Relaxed structures: amorphous Zr59Hf34Ba7 oxide

A learned potential made each cell by melting and quenching, and DFT then relaxed it at 0 K.

A cell of the glass, with its volume free (Ba2Hf12O66Zr20), relaxed in r2SCAN+rVV10:
100
Lattice="10.9371 0 0 0 10.9371 0 0 0 10.9371" pbc="T T T"
O 0.817 10.913 0.291
O 5.658 0.661 0.428
O 2.707 8.525 0.533
Zr 7.609 4.993 0.729
Zr 9.404 7.917 0.661
Hf 4.062 9.893 0.674
O 8.816 0.847 0.932
O 1.745 5.993 0.953
Hf 7.167 10.321 0.972
O 2.936 1.765 1.137
Zr 4.933 2.458 1.102
O 9.072 3.421 1.274
O 9.199 6.099 1.321
O 6.714 3.16 1.648
O 0.135 8.642 1.573
O 4.049 4.351 1.712
Hf 10.578 10.686 1.825
O 5.656 9.386 1.929
O 6.439 5.877 1.959
Zr 1.947 7.533 2.134
O 8.645 9.292 2.091
O 0.477 1.558 2.411
Ba 0.231 4.417 2.446
O 3.423 10.422 2.545
Hf 8.166 2.159 2.739
O 7.025 0.37 2.93
O 3.704 7.062 2.971
Hf 2.494 1.229 3.061
O 4.699 1.815 3.135
Hf 4.907 5.58 3.184
O 9.408 0.326 3.542
Zr 5.159 10.493 3.745
O 0.879 6.748 3.834
O 1.128 10.582 3.84
O 9.639 2.963 4.005
O 7.177 3.139 4.271
Zr 8.281 9.639 4.308
O 1.605 2.464 4.516
Zr 10.792 1.373 4.567
O 6.427 8.999 4.598
O 4.366 4.293 4.74
O 9.172 7.881 4.666
O 6.107 6.35 4.792
O 3.435 0.843 4.924
O 3.89 9.226 4.923
Zr 5.41 2.561 5.035
O 9.447 5.375 5.158
O 6.045 0.588 5.436
Zr 10.894 6.896 5.585
Zr 2.154 9.94 5.622
Hf 7.855 6.621 5.779
Zr 8.754 3.522 5.916
O 3.432 6.639 5.949
Zr 4.999 7.827 5.889
O 9.159 1.419 6.08
O 0.803 0.623 6.256
O 1.046 8.455 6.304
O 8.507 10.004 6.31
Hf 2.501 1.949 6.432
O 1.886 3.897 6.643
O 6.936 2.788 6.762
Hf 3.582 4.931 6.844
O 4.29 2.875 6.883
Hf 7.314 0.687 7.04
O 10.328 3.189 7.248
O 8.043 5.084 7.187
O 6.612 7.408 7.187
O 9.194 7.508 7.181
O 3.128 10.794 7.236
O 0.131 5.852 7.609
Hf 10.476 1.139 7.851
O 4.364 8.399 7.852
O 5.232 5.178 8.019
O 6.789 9.943 8.111
O 1.662 1.917 8.309
Zr 8.783 9.154 8.345
O 5.68 1.244 8.36
O 10.478 10.129 8.396
Zr 0.865 4.063 8.525
Zr 4.721 10.4 8.538
Zr 5.842 3.302 8.552
O 8.538 1.216 8.679
O 2.57 5.295 8.72
Zr 9.22 5.912 8.659
Ba 1.603 8.128 8.997
Zr 5.687 7.264 9.156
O 9.953 4.367 9.693
O 10.003 7.61 9.663
O 10.762 1.832 9.776
O 7.329 3.579 9.927
O 3.325 0.027 9.97
O 7.497 6.398 9.959
O 4.496 3.301 10.169
O 5.323 9.092 10.173
Hf 1.827 1.45 10.375
Zr 8.997 2.417 10.386
O 4.467 6.394 10.368
O 1.654 3.54 10.461
O 8.187 9.269 10.455
Zr 3.187 4.932 10.797

A cell of the glass, with its volume free (Ba3Hf11O65Zr20), relaxed in r2SCAN+rVV10:
99
Lattice="10.9638 0 0 0 10.9638 0 0 0 10.9638" pbc="T T T"
Zr 1.655 2.829 0.242
O 9.668 9.862 0.227
Zr 0.13 5.698 0.272
O 7.118 0.102 0.509
O 4.261 9.081 0.538
O 1.751 9.836 0.459
O 6.468 3.973 0.577
Hf 7.622 5.7 0.705
Zr 9.251 0.788 0.841
O 7.357 7.809 0.958
O 5.243 6.076 1.13
O 1.641 6.845 1.051
O 2.464 1.209 1.403
O 4.963 1.188 1.38
O 0.716 4.155 1.415
O 9.61 6.578 1.414
Hf 5.48 8.047 1.648
Zr 9.21 8.561 1.834
O 7.922 2.049 2.058
O 10.714 0.894 2.33
Zr 1.284 10.494 2.318
Zr 6.533 0.303 2.433
O 8.552 10.46 2.531
O 3.361 4.208 2.58
Zr 3.744 2.257 2.868
O 10.877 9.08 2.965
O 6.044 9.445 3.029
O 7.15 5.351 3.091
Zr 4.938 5.183 3.213
O 4.588 7.28 3.333
O 5.643 3.183 3.379
O 2.896 10.057 3.389
O 8.222 7.994 3.618
Zr 7.704 3.3 3.658
Ba 1.131 5.12 3.86
O 2.112 2.092 3.966
Hf 9.68 0.368 4.072
O 7.246 0.582 4.321
O 4.423 1.046 4.416
O 9.174 4.605 4.433
O 1.774 7.65 4.588
Zr 3.555 8.565 4.591
O 9.376 2.158 4.689
Hf 8.377 6.417 4.841
O 0.621 10.925 4.779
Zr 7.219 9.388 5.009
O 4.062 5.221 5.098
Hf 0.349 8.872 5.323
O 9.299 9.779 5.307
Zr 2.538 0.802 5.444
O 5.185 9.629 5.532
O 7.198 2.941 5.618
O 10.137 7.033 5.601
O 0.398 3.756 5.825
Zr 5.899 1.079 5.862
O 7.106 7.637 5.98
O 2.479 9.795 6.105
Zr 9.432 3.493 6.29
O 7.802 5.351 6.608
O 3.836 7.687 6.594
O 4.996 2.73 6.737
O 7.118 10.765 6.763
Zr 3.528 5.763 6.923
O 2.168 1.936 7.091
O 1.515 5.817 7.144
O 4.256 0.461 7.153
O 0.288 8.735 7.295
Zr 6.505 3.892 7.357
Hf 4.243 9.415 7.531
Hf 1.157 3.773 7.655
Zr 10.629 6.866 7.77
O 10.584 2.281 7.863
O 10.147 4.811 7.933
O 5.378 5.567 7.86
O 8.174 3.08 8.027
Hf 6.975 6.96 7.979
O 3.163 4.057 8.18
Hf 3.899 2.111 8.403
O 8.804 7.558 8.428
O 5.882 8.582 8.389
Ba 0.63 10.902 8.681
Ba 7.788 10.094 9.109
O 5.611 3.251 9.196
O 3.059 9.613 9.182
Hf 9.653 3.189 9.46
O 0.606 7.092 9.647
O 5.028 0.815 9.718
O 2.461 1.36 9.744
O 3.595 6.584 9.696
O 0.745 4.064 9.764
O 6.815 6.003 9.85
O 8.251 1.862 10.227
Zr 4.802 5.045 10.197
Zr 2.344 7.907 10.512
O 10.741 1.797 10.689
O 9.174 4.723 10.743
Hf 3.549 0.002 10.915
Zr 6.325 2.095 10.852
O 3.526 3.605 10.877

A cell of the glass, with its volume free (Ba2Hf12O66Zr20), relaxed in r2SCAN+rVV10:
100
Lattice="10.8607 0 0 0 10.8607 0 0 0 10.8607" pbc="T T T"
O 4.538 5.047 0.048
O 1.893 1.273 0.135
O 7.523 2.05 0.081
O 6.796 10.053 0.584
Zr 0.761 5.811 0.71
O 8.865 8.456 0.677
O 5.464 7.326 0.772
O 10.648 2.676 0.913
O 9.633 0.259 1.242
O 0.923 9.586 1.238
O 3.603 9.977 1.342
O 8.472 4.276 1.426
Zr 4.098 1.441 1.508
O 2.351 6.884 1.463
Zr 7.708 0.754 1.707
Zr 0.707 0.954 1.741
Hf 5.38 9.119 1.731
Zr 4.092 5.923 1.82
O 10.6 7.062 2.106
Ba 7.799 6.529 2.171
Hf 9.928 9.194 2.19
O 5.221 2.825 2.336
O 5.534 0.264 2.598
O 2.491 1.859 2.648
Hf 9.705 3.46 2.718
O 0.582 4.679 2.664
Zr 2.233 8.746 2.661
O 4.111 7.744 2.977
O 3.268 4.509 3.104
O 8.367 10.229 3.146
O 5.637 5.583 3.153
O 8.255 2.057 3.3
O 0.477 10.334 3.437
O 0.13 2.09 3.54
O 6.338 8.69 3.492
Hf 1.82 3.396 3.976
O 9.457 8.157 4.022
Zr 10.787 6.507 4.132
Zr 5.015 3.731 4.156
O 3.031 9.847 4.205
O 9.392 4.706 4.316
O 1.434 7.762 4.295
Zr 4.806 10.72 4.603
Zr 5.29 7.008 4.702
O 4.434 1.8 4.835
Hf 7.859 9.18 4.852
Zr 0.298 0.411 5.194
O 0.989 4.921 5.227
O 7.339 7.127 5.177
O 6.727 0.077 5.262
Hf 7.946 1.648 5.299
O 6.73 3.188 5.277
O 1.637 1.901 5.557
O 3.246 3.805 5.614
O 3.426 6.767 5.582
O 5.418 5.177 5.662
O 4.96 8.822 5.695
O 9.241 10.809 5.905
O 9.785 2.337 6.133
Zr 2.682 8.68 6.139
Hf 10.081 4.367 6.302
O 9.933 6.516 6.282
O 1.168 10.004 6.408
O 3.944 10.844 6.609
Zr 3.332 1.908 6.706
Hf 2.519 5.441 6.751
O 7.398 8.925 6.955
Zr 6.379 4.136 7.141
Hf 8.052 6.964 7.068
O 8.378 4.787 7.303
O 1.525 7.195 7.274
O 7.46 1.961 7.464
Hf 5.41 9.392 7.668
O 4.906 2.734 7.824
O 0.641 4.719 7.764
O 6.34 6.195 7.774
Zr 9.406 1.068 8
O 3.653 8.569 7.979
O 3.838 5.232 8.277
O 2.358 2.597 8.449
Zr 0.024 6.586 8.548
O 9.159 7.75 8.673
O 0.308 0.814 8.79
O 5.335 0.039 8.91
O 9.592 2.811 9.084
O 8.212 10.838 9.161
Zr 6.35 1.652 9.261
O 6.523 3.929 9.293
O 6.2 8.298 9.284
Hf 3.706 3.693 9.569
Ba 2.065 9.781 9.704
Zr 0.709 2.632 9.844
Zr 5.78 6.265 9.755
Hf 7.956 9.017 9.908
O 1.008 7.231 10.094
O 10.218 5.204 10.155
Zr 8.383 4.076 10.316
O 7.579 5.999 10.414
O 4.623 2.111 10.514
O 1.967 4.199 10.601

A cell of the glass, with its volume free (Ba3Hf11O65Zr20), relaxed in r2SCAN+rVV10:
99
Lattice="11.0712 0 0 0 11.0712 0 0 0 11.0712" pbc="T T T"
Hf 8.52 2.963 0.064
Hf 3.121 0.759 0.243
Zr 2.509 4.286 0.31
O 4.992 1.788 0.581
Zr 10.751 5.828 0.583
Hf 8.381 10.267 0.608
O 0.958 8.023 0.789
O 6.384 10.007 0.75
Zr 0.183 1.215 0.92
O 2.013 2.371 0.859
O 3.27 6.963 1.129
O 10.303 10.527 1.19
O 10.007 2.769 1.487
Zr 5.624 3.781 1.48
O 8.553 8.602 1.594
O 4.123 10.629 1.566
O 1.718 10.886 1.559
Hf 2.726 8.918 1.665
O 7.557 3.102 1.848
O 1.067 4.686 1.815
Hf 10.493 8.599 2.037
Hf 5.911 0.538 2.117
O 7.948 0.468 2.348
O 3.619 4.289 2.261
O 10.145 6.623 2.264
O 5.969 5.528 2.497
Zr 4.185 6.334 2.893
O 4.096 8.444 3.049
O 5.41 2.311 3.13
O 10.995 1.271 3.151
Zr 8.967 2.228 3.22
O 1.281 8.969 3.299
O 2.473 1.843 3.56
Zr 1.974 3.895 3.615
Zr 1.512 0.049 3.679
Ba 8.152 6.436 3.793
O 9.881 8.897 3.99
O 5.671 10.994 3.996
O 2.623 5.819 4.209
O 8.598 3.763 4.348
Zr 4.205 1.544 4.651
Zr 5.021 9.21 4.767
O 3.261 10.71 4.775
O 4.923 6.987 4.894
O 0.449 3.532 4.977
O 9.098 1.089 5.096
O 10.82 6.39 5.137
O 3.433 3.487 5.163
Hf 0.466 8.19 5.165
O 7.162 9.02 5.325
Zr 8.964 10.105 5.367
O 0.477 10.879 5.387
Zr 10.938 1.775 5.933
Hf 3.367 6.304 6.062
O 2.232 7.978 6.1
Ba 6.87 3.421 6.296
O 4.61 1.742 6.587
Hf 0.018 5.047 6.619
O 10.286 8.903 6.57
O 4.839 9.366 6.698
O 1.95 5.016 6.922
O 1.763 1.901 7.067
O 4.575 5.047 7.091
O 8.235 10.516 7.181
Hf 3.37 3.314 7.292
O 10.486 3.277 7.409
Ba 2.528 10.356 7.503
Zr 6.703 9.158 7.585
O 10.563 0.752 7.753
O 10.229 6.247 7.945
O 7.104 5.112 8.079
O 8.135 7.855 8.216
O 7.529 2.08 8.339
Zr 10.179 8.321 8.645
O 4.854 3.205 8.728
Zr 8.792 0.593 8.774
O 1.11 8.426 8.822
Zr 0.698 2.167 8.871
O 5.572 8.273 9.02
O 6.512 10.707 9.014
O 3.616 6.515 9.068
Zr 5.301 5.302 9.217
O 2.246 3.369 9.3
Zr 8.279 6.077 9.336
O 4.196 0.375 9.628
Zr 5.911 1.752 9.58
O 9.234 9.919 9.794
O 1.384 0.687 10.118
Hf 2.24 7.421 10.097
O 10.141 1.907 10.176
Zr 5.18 9.65 10.269
O 1.3 5.645 10.43
O 6.669 6.264 10.392
O 9.877 7.249 10.382
O 6.653 3.521 10.583
O 9.359 4.719 10.615
O 7.786 1.061 10.727
O 3.178 9.201 10.689
O 4.429 4.605 11.003

A cell of the glass, with its volume free (Ba2Hf12O66Zr20), relaxed in r2SCAN+rVV10:
100
Lattice="10.8325 0 0 0 10.8325 0 0 0 10.8325" pbc="T T T"
O 8.506 1.177 0.09
O 10.594 2.603 0.142
Hf 8.567 6.822 0.305
O 1.611 0.731 0.471
O 2.28 4.529 0.56
O 9.428 4.945 0.651
O 7.968 8.671 0.974
Zr 5.996 9.714 0.973
Hf 10.352 0.769 1.093
O 3.868 9.961 1.158
O 3.642 2.176 1.254
Zr 5.557 2.819 1.389
Zr 0.687 8.189 1.471
O 6.255 0.813 1.669
O 5.077 7.736 1.716
O 7.701 3.385 1.758
O 5.031 4.802 1.793
O 9.952 6.999 2.103
O 7.651 6.517 2.21
O 2.194 7.039 2.198
O 10.086 9.654 2.229
Hf 2.688 0.622 2.355
Zr 9.089 4.78 2.637
O 1.744 9.534 2.639
O 0.729 1.001 2.821
O 9.082 1.029 2.812
Ba 2.622 4.364 3.011
Hf 5.84 6.135 2.971
Hf 8.619 8.387 2.971
Zr 3.457 8.46 2.994
O 6.767 9.576 2.973
O 10.601 3.584 3.189
Hf 7.232 1.031 3.536
O 5.657 2.538 3.527
O 3.978 10.3 3.789
O 2.875 1.915 3.871
O 7.386 4.892 4.066
Hf 10.412 10.747 4.086
O 5.029 7.624 4.267
O 10.005 5.66 4.444
O 10.279 8.391 4.453
O 4.821 5.227 4.64
O 8.413 10.185 4.637
O 7.713 7.636 4.828
Zr 6.158 9.277 4.933
O 5.932 0.408 5.092
O 2.341 8.038 5.052
O 7.668 2.318 5.157
Hf 10.81 3.564 5.166
Zr 3.925 1.028 5.285
Zr 5.974 3.58 5.255
O 10.268 1.578 5.403
Zr 0.665 6.985 5.512
O 1.406 5.034 5.551
Hf 8.422 5.772 5.674
O 2.273 0.029 5.955
O 4.112 2.959 6.098
O 10.667 10.104 6.146
Hf 4.902 6.633 6.307
Hf 9.022 8.909 6.252
O 9.27 4.022 6.359
O 4.673 8.73 6.45
O 1.381 2.672 6.478
O 6.617 5.336 6.532
O 9.635 7.01 6.689
O 7.077 9.221 6.814
Zr 2.657 9.113 6.906
O 3.228 6.102 7.044
Zr 0.621 0.901 7.079
Zr 8.273 2.277 7.163
Zr 2.68 4.146 7.238
O 4.545 0.445 7.336
O 6.33 2.991 7.313
O 1.144 7.833 7.422
O 7.072 0.75 8.25
O 9.714 1.165 8.163
Hf 5.613 9.75 8.197
O 5.544 6.693 8.25
O 9.311 9.166 8.263
O 1.512 10.31 8.416
O 4.385 4.082 8.646
Zr 6.344 4.829 8.639
Zr 5.019 1.963 8.695
O 8.298 3.693 8.719
O 1.52 4.083 8.796
O 3.753 9.012 8.786
Zr 0.263 8.695 9.136
O 2.983 1.732 9.191
Zr 8.464 10.626 9.455
O 6.803 9.373 9.819
O 4.995 0.225 9.926
Zr 2.973 10.544 10.072
O 6.201 2.99 10.234
O 7.211 5.739 10.196
Ba 3.598 6.479 10.347
O 10.366 7.364 10.411
O 10.286 10.185 10.428
Zr 1.762 2.973 10.463
O 1.786 8.694 10.597
Zr 8.553 3.259 10.676

A cell of the glass, with its volume free (Ba2Hf11O64Zr20), relaxed in r2SCAN+rVV10:
97
Lattice="10.7104 0 0 0 10.7104 0 0 0 10.7104" pbc="T T T"
O 3.164 1.926 0.053
Hf 9.019 8.129 0.076
Hf 6.906 5.159 0.328
O 8.761 4.058 0.47
O 3.067 7.12 0.524
O 6.282 3.09 0.902
Zr 5.029 8.122 0.916
O 0.393 7.686 1.021
O 7.735 6.921 1.125
Zr 10.267 0.425 1.216
O 8.386 1.177 1.259
Zr 4.277 3.427 1.318
Zr 6.353 0.881 1.44
O 5.274 5.347 1.518
Hf 1.457 5.944 1.518
O 1.497 10.199 1.513
O 6.37 9.548 1.693
O 9.143 9.21 1.847
O 10.579 2.334 1.991
O 2.291 4.129 2.05
Zr 8.59 3.007 2.239
O 4.527 1.439 2.309
O 3.79 9.198 2.456
O 7.646 4.774 2.748
O 10.63 5.229 2.68
O 5.347 7.458 2.911
Zr 2.924 0.181 3.035
Zr 0.35 8.741 3.031
O 1.871 7.092 3.142
Zr 7.475 8.498 3.133
O 7.084 2 3.251
O 4.527 3.882 3.325
O 10.463 10.646 3.274
Zr 0.946 3.371 3.386
Hf 5.795 5.492 3.523
Hf 9.026 5.664 3.952
O 9.628 7.665 3.963
Hf 3.487 7.863 4.035
O 1.84 1.689 4.078
O 9.68 3.435 4.222
O 7.302 6.778 4.307
O 2.033 9.435 4.3
Zr 5.395 2.412 4.441
O 7.066 9.715 4.553
O 4.122 0.734 4.732
O 4.449 6.153 4.959
Ba 8.913 0.907 5.174
O 6.286 4.177 5.173
O 1.436 4.032 5.355
O 4.486 8.748 5.54
O 6.485 1.444 5.825
O 8.728 5.145 5.824
O 3.815 3.135 5.897
O 2.434 7.094 5.966
Hf 2.479 1.648 6.14
Hf 5.422 10.488 6.104
Hf 3.092 5.066 6.207
Zr 10.314 3.948 6.448
Ba 9.02 7.976 6.663
O 0.46 1.7 6.791
O 0.115 5.877 6.81
Zr 5.428 7.36 6.795
O 3.27 10.629 6.917
Zr 7.02 4.527 7.027
Zr 2.368 8.764 7.114
O 0.513 9.423 7.145
O 6.51 9.117 7.223
O 8.555 3.1 7.277
O 7.126 6.457 7.28
O 4.773 5.431 7.482
O 8.858 10.421 7.499
O 5.412 0.599 7.963
O 2.346 4.971 8.106
O 4.087 7.95 8.145
O 2.768 2.14 8.19
Zr 10.61 0.265 8.415
O 10.655 3.93 8.527
Hf 0.451 5.994 8.734
Hf 7.175 10.547 8.738
O 1.77 7.534 8.941
O 1.984 10.287 9.097
O 7.19 4.307 9.155
Zr 3.849 0.593 9.298
Zr 3.719 6.163 9.318
O 9.513 6.896 9.289
O 8.579 1.194 9.364
Zr 8.945 3.097 9.374
Zr 1.912 3.202 9.648
O 7.532 9.047 9.914
O 0.297 1.803 9.999
O 5.55 6.67 10.126
O 10.395 9.762 10.211
O 5.822 0.647 10.289
O 3.682 4.36 10.275
O 1.104 5.076 10.451
O 3.909 9.506 10.542
Zr 1.883 8.919 10.593
